Relaxed surfaces of Pt2GeSP2 (Pm)

Miller indices refer to the conventional cell with roughly a = 4.7 Å, b = 3.7 Å, c = 5.8 Å, beta = 89.0°. A slab's termination, or an adsorbate's site, needn't be the most stable one. Unless it was free, the lattice is the bulk crystal's, which may come from another functional.

A (001) slab (3 Ge, 6 P, 6 Pt and 3 S atoms), relaxed in r2SCAN with the first 6 atoms held:
18
Lattice="3.7158 0 0 0 4.6654 0 0 0 30.1179" pbc="T T F"
S 0 2.131 12.931
Pt 1.858 3.59 13.628
Ge 0 0.335 14.34
P 1.858 2.774 15.882
Pt 0 1.355 16.539
P 1.858 4.588 17.187
S 0 1.828 6.969
Pt 1.858 3.231 7.926
Ge 0 0.096 8.462
P 1.858 2.578 10.091
Pt 0 1.171 10.698
P 1.858 4.414 11.364
S 0 2.319 18.758
Pt 1.858 3.787 19.454
Ge 0 0.513 20.161
P 1.858 3.076 21.778
Pt 0 1.6 22.282
P 1.858 0.275 22.969

A (010) slab (8 Ge, 16 P, 16 Pt and 8 S atoms), relaxed in r2SCAN:
48
Lattice="5.8234 0 0 -0.2764 9.3266 0 0 0 29.0831" pbc="T T F"
S 2.098 2.505 6.801
Pt 0.002 3.419 7.459
Ge 3.492 3.92 7.772
P 0.79 0.232 8.838
Pt 2.95 1.326 8.867
P 4.829 6.704 8.961
P 5.199 1.879 9.075
P 0.423 5.029 9.081
Pt 2.682 5.743 9.131
Ge 3.358 9.198 10.715
S 2.007 7.328 10.773
Pt 5.58 8.182 10.785
S 2.09 2.655 10.88
Pt 5.71 3.498 10.888
Ge 3.488 4.398 11.01
P 0.638 0.292 12.648
Pt 2.863 1.196 12.663
P 5.1 2.057 12.715
P 0.489 5.003 12.712
Pt 2.728 5.91 12.703
P 4.956 6.776 12.665
S 2.129 2.654 14.524
Pt 5.577 8.191 14.523
Ge 3.349 9.155 14.52
Pt 5.715 3.528 14.56
Ge 3.487 4.492 14.563
S 1.991 7.317 14.559
P 0.628 0.339 16.371
Pt 2.866 1.247 16.38
P 5.094 2.113 16.418
P 0.5 4.955 16.435
Pt 2.725 5.86 16.42
P 4.962 6.721 16.368
Ge 3.35 9.061 18.073
S 1.952 7.318 18.203
Pt 5.572 8.161 18.195
S 2.145 2.664 18.31
Pt 5.718 3.519 18.298
Ge 3.496 4.535 18.369
P 0.561 0.365 20.002
Pt 2.82 1.08 19.952
P 5.061 6.543 20.008
P 4.967 2.04 20.122
P 0.652 4.895 20.245
Pt 2.812 5.99 20.216
Ge 3.354 8.584 21.311
Pt -0.137 8.083 21.624
S 1.96 7.168 22.282

A (110) slab (5 Ge, 10 P, 10 Pt and 5 S atoms), relaxed in r2SCAN with the first 6 atoms held:
30
Lattice="5.8234 0 0 -0.1382 5.9627 0 0 0 26.989" pbc="T T F"
Ge 3.63 2.138 12.922
P 5.105 5.072 12.96
Pt 0.035 1.391 13.517
Pt 2.876 4.381 13.51
S 2.274 0.701 14.067
P 0.64 3.683 14.066
Ge 3.56 3.699 7.193
P 5.068 0.616 7.297
Pt 2.741 5.843 7.783
Pt 5.679 2.789 7.862
S 2.122 2.135 8.075
P 0.505 5.114 8.195
P 5.094 2.81 10.099
Ge 3.528 5.832 10.058
Pt 2.875 2.096 10.591
Pt -0.082 5.057 10.628
P 0.65 1.384 11.144
S 2.15 4.362 11.144
P 5.238 1.429 15.884
Ge 3.635 4.451 15.856
Pt 3.024 0.721 16.439
Pt 0.041 3.713 16.432
P 0.794 0.009 16.932
S 2.28 2.976 16.986
Ge 3.784 0.755 18.827
P 5.253 3.704 18.852
Pt 0.28 0.043 19.176
Pt 2.985 3.048 19.227
P 0.824 2.24 19.733
S 2.306 5.25 19.951

A (100) slab (6 Ge, 12 P, 12 Pt and 6 S atoms), relaxed in r2SCAN with the first 12 atoms held:
36
Lattice="5.8234 0 0 0 7.4315 0 0 0 27.6549" pbc="T T F"
P 0.58 1.858 11.773
P 0.58 5.574 11.773
Pt 2.81 1.858 12.656
Pt 2.81 5.574 12.656
P 5.046 1.858 13.548
P 5.046 5.574 13.548
Ge 2.055 0 14.044
Ge 2.055 3.716 14.044
Pt 5.651 0 14.999
Pt 5.651 3.716 14.999
S 3.411 0 15.882
S 3.411 3.716 15.882
P 0.821 2.561 7.174
P 0.821 4.87 7.174
Pt 2.99 2.072 8.063
Pt 2.99 5.359 8.063
P 5.247 1.961 8.827
P 5.247 5.471 8.827
Ge 2.254 0 9.16
Ge 2.143 3.716 9.511
Pt 0.045 0 10.253
Pt 5.759 3.716 10.442
S 3.567 0 11.115
S 3.559 3.716 11.282
P 0.469 1.857 16.434
P 0.469 5.575 16.434
Pt 2.655 1.858 17.317
Pt 2.655 5.573 17.317
P 4.888 1.859 18.206
P 4.888 5.573 18.206
Ge 1.9 0 18.809
Ge 1.901 3.716 18.81
Pt 5.306 0 19.427
Pt 5.308 3.716 19.43
S 3.225 0 20.594
S 3.225 3.716 20.596
